Relaxed structures: Fm-3m HfC(100) on P63/mmc BN(0001)

6 cells of HfC(100) on 12 of BN(0001), with [01-3] along [11-20]; the film is strained by +4.0% and −2.8% in the plane and +0.1% along its normal. The learned potential PET-MAD placed the film on the substrate, for up to three pairs of terminations. DFT then relaxed up to 6 Å on each side of the interface, with the rest of the substrate held and the rest of the film rigid, and the same atoms of each slab alone.

The interface (72 B, 30 C, 30 Hf and 72 N atoms), relaxed in r2SCAN+rVV10:
204
Lattice="-7.5069 0 0 2.5023 -8.6682 0 0 0 43.2" pbc="T T F"
N -3.737 -7.946 6.737
N -1.235 -7.946 6.737
N 1.268 -7.946 6.737
B -4.988 -7.223 6.738
B -2.486 -7.223 6.738
B 0.017 -7.223 6.738
N -4.988 -5.779 6.737
N -2.486 -5.779 6.737
N 0.016 -5.779 6.737
B -3.737 -5.056 6.738
B -1.235 -5.056 6.738
B 1.268 -5.056 6.738
N -6.239 -3.611 6.737
N -3.737 -3.611 6.737
N -1.235 -3.611 6.737
B -4.988 -2.889 6.738
B -2.486 -2.889 6.738
B 0.017 -2.889 6.738
N -4.988 -1.444 6.737
N -2.486 -1.444 6.737
N 0.017 -1.444 6.737
B -6.239 -0.722 6.738
B -3.737 -0.722 6.738
B -1.235 -0.722 6.738
B -3.763 -7.955 10.061
B -1.261 -7.955 10.061
B 1.242 -7.955 10.061
N -5.014 -7.233 10.06
N -2.512 -7.233 10.06
N -0.01 -7.233 10.06
B -5.014 -5.788 10.061
B -2.512 -5.788 10.061
B -0.01 -5.788 10.061
N -3.763 -5.066 10.06
N -1.261 -5.066 10.06
N 1.241 -5.066 10.06
B -6.265 -3.621 10.061
B -3.763 -3.621 10.061
B -1.261 -3.621 10.061
N -5.014 -2.898 10.06
N -2.512 -2.898 10.06
N -0.01 -2.898 10.06
B -5.014 -1.454 10.061
B -2.512 -1.454 10.061
B -0.01 -1.454 10.061
N -6.266 -0.732 10.06
N -3.763 -0.732 10.06
N -1.261 -0.732 10.06
N -3.753 -7.946 13.429
N -1.251 -7.946 13.429
N 1.251 -7.946 13.429
B -5.005 -7.223 13.429
B -2.502 -7.223 13.429
B 0 -7.223 13.429
N -5.005 -5.779 13.429
N -2.502 -5.779 13.429
N 0 -5.779 13.429
B -3.753 -5.056 13.429
B -1.251 -5.056 13.429
B 1.251 -5.056 13.429
N -6.256 -3.612 13.429
N -3.753 -3.612 13.429
N -1.251 -3.612 13.429
B -5.005 -2.889 13.429
B -2.502 -2.889 13.429
B 0 -2.889 13.429
N -5.005 -1.445 13.429
N -2.502 -1.445 13.429
N 0 -1.445 13.429
B -6.256 -0.722 13.429
B -3.753 -0.722 13.429
B -1.251 -0.722 13.429
B -3.753 -7.946 16.665
B -1.251 -7.946 16.665
B 1.251 -7.946 16.665
N -5.005 -7.223 16.665
N -2.502 -7.223 16.665
N 0 -7.223 16.665
B -5.005 -5.779 16.665
B -2.502 -5.779 16.665
B 0 -5.779 16.665
N -3.753 -5.056 16.665
N -1.251 -5.056 16.665
N 1.251 -5.056 16.665
B -6.256 -3.612 16.665
B -3.753 -3.612 16.665
B -1.251 -3.612 16.665
N -5.005 -2.889 16.665
N -2.502 -2.889 16.665
N 0 -2.889 16.665
B -5.005 -1.445 16.665
B -2.502 -1.445 16.665
B 0 -1.445 16.665
N -6.256 -0.722 16.665
N -3.753 -0.722 16.665
N -1.251 -0.722 16.665
N -3.745 -7.938 20.021
N -1.243 -7.938 20.019
N 1.259 -7.938 20.021
B -4.996 -7.215 20.02
B -2.494 -7.215 20.02
B 0.008 -7.215 20.02
N -4.997 -5.771 20.02
N -2.494 -5.77 20.019
N 0.008 -5.771 20.017
B -3.745 -5.048 20.019
B -1.243 -5.048 20.018
B 1.259 -5.048 20.018
N -6.247 -3.603 20.016
N -3.745 -3.604 20.019
N -1.243 -3.604 20.018
B -4.996 -2.881 20.018
B -2.494 -2.881 20.018
B 0.008 -2.881 20.018
N -4.997 -1.436 20.017
N -2.494 -1.436 20.02
N 0.008 -1.437 20.019
B -6.248 -0.714 20.019
B -3.745 -0.714 20.019
B -1.243 -0.714 20.019
N 0.015 -7.226 23.339
N 1.264 -5.059 23.349
B -3.739 -7.951 23.425
B -1.234 -7.948 23.357
B 1.261 -7.944 23.436
N -2.487 -7.229 23.401
B -4.992 -5.778 23.395
B -2.488 -5.783 23.409
B 0.015 -5.784 23.356
N -3.739 -5.059 23.388
N -1.235 -5.059 23.398
B -6.242 -3.615 23.359
B -3.741 -3.615 23.381
B -1.235 -3.613 23.407
N -4.992 -2.891 23.361
N -2.49 -2.893 23.414
N 0.015 -2.89 23.375
B -4.989 -1.446 23.359
B -2.492 -1.448 23.423
B 0.016 -1.448 23.421
N -6.242 -0.726 23.377
N -3.738 -0.723 23.353
N -4.991 -7.223 23.458
N -1.239 -0.725 23.487
C 0.388 -7.314 26.949
Hf -1.908 -8.036 27.014
Hf -4.827 -6.594 27.009
C -2.533 -5.87 26.958
Hf -0.24 -5.147 27.015
C -5.451 -4.425 26.955
Hf -3.158 -3.702 27.014
C -0.864 -2.982 26.954
Hf -6.074 -2.259 27.014
C -3.785 -1.536 26.953
Hf -1.487 -0.814 27.004
C -6.701 -0.091 26.954
C -1.906 -8.037 29.232
C -4.827 -6.593 29.231
C -0.238 -5.148 29.232
C -3.158 -3.703 29.233
C -6.077 -2.259 29.232
C -1.489 -0.813 29.23
Hf 0.388 -7.316 29.258
Hf -2.533 -5.87 29.259
Hf -5.451 -4.426 29.259
Hf -0.864 -2.979 29.258
Hf -3.782 -1.535 29.259
Hf -6.704 -0.091 29.258
Hf -1.907 -8.038 31.555
C 0.388 -7.314 31.555
Hf -4.826 -6.593 31.555
C -2.531 -5.869 31.555
Hf -0.238 -5.148 31.555
C -5.451 -4.425 31.555
Hf -3.158 -3.704 31.555
C -0.863 -2.98 31.555
Hf -6.077 -2.259 31.555
C -3.783 -1.535 31.555
Hf -1.49 -0.814 31.555
C -6.702 -0.09 31.555
Hf 0.39 -7.313 33.832
Hf -2.529 -5.868 33.832
Hf -5.448 -4.424 33.832
Hf -0.861 -2.979 33.832
Hf -3.78 -1.534 33.832
Hf -6.699 -0.09 33.832
C -1.911 -8.037 33.884
C -4.83 -6.593 33.884
C -0.243 -5.148 33.884
C -3.162 -3.703 33.884
C -6.081 -2.259 33.884
C -1.494 -0.814 33.884
Hf -1.908 -8.036 36.086
Hf -4.827 -6.591 36.086
Hf -0.24 -5.147 36.086
Hf -3.159 -3.702 36.086
Hf -6.079 -2.257 36.086
Hf -1.491 -0.813 36.086
C 0.385 -7.315 36.162
C -2.535 -5.87 36.162
C -5.454 -4.425 36.162
C -0.866 -2.981 36.162
C -3.786 -1.536 36.162
C -6.705 -0.091 36.162

The strained slab of Fm-3m HfC(100) alone (30 C and 30 Hf atoms), relaxed in r2SCAN+rVV10:
60
Lattice="-7.5069 0 0 2.5023 -8.6682 0 0 0 22.4" pbc="T T F"
C 0.376 -7.32 6.596
C -2.543 -5.875 6.596
C -5.463 -4.431 6.596
C -0.875 -2.986 6.595
C -3.795 -1.541 6.596
C -6.714 -0.097 6.596
Hf -1.914 -8.041 6.659
Hf -4.834 -6.596 6.659
Hf -0.246 -5.152 6.659
Hf -3.166 -3.707 6.659
Hf -6.085 -2.262 6.659
Hf -1.497 -0.818 6.659
C -1.916 -8.042 8.875
Hf 0.379 -7.319 8.906
C -4.835 -6.597 8.875
Hf -2.54 -5.875 8.906
C -0.247 -5.152 8.875
Hf -5.46 -4.43 8.906
C -3.166 -3.708 8.875
Hf -0.872 -2.985 8.906
C -6.086 -2.263 8.875
Hf -3.792 -1.541 8.906
C -1.499 -0.818 8.875
Hf -6.711 -0.096 8.906
Hf -1.915 -8.042 11.201
C 0.38 -7.318 11.201
Hf -4.834 -6.598 11.201
C -2.54 -5.874 11.201
Hf -0.247 -5.153 11.201
C -5.459 -4.429 11.201
Hf -3.166 -3.708 11.201
C -0.872 -2.984 11.201
Hf -6.085 -2.263 11.201
C -3.791 -1.54 11.201
Hf -1.498 -0.819 11.201
C -6.71 -0.095 11.201
C -1.919 -8.042 13.53
Hf 0.382 -7.318 13.478
C -4.839 -6.597 13.53
Hf -2.538 -5.873 13.478
C -0.251 -5.152 13.53
Hf -5.457 -4.428 13.478
C -3.17 -3.708 13.53
Hf -0.869 -2.983 13.478
C -6.09 -2.263 13.53
Hf -3.789 -1.539 13.478
C -1.502 -0.818 13.53
Hf -6.708 -0.094 13.478
Hf -1.916 -8.041 15.732
Hf -4.836 -6.596 15.732
Hf -0.248 -5.151 15.732
Hf -3.168 -3.707 15.732
Hf -6.087 -2.262 15.732
Hf -1.499 -0.817 15.732
C 0.376 -7.319 15.808
C -2.543 -5.874 15.808
C -5.462 -4.43 15.808
C -0.875 -2.985 15.808
C -3.794 -1.54 15.808
C -6.714 -0.096 15.808
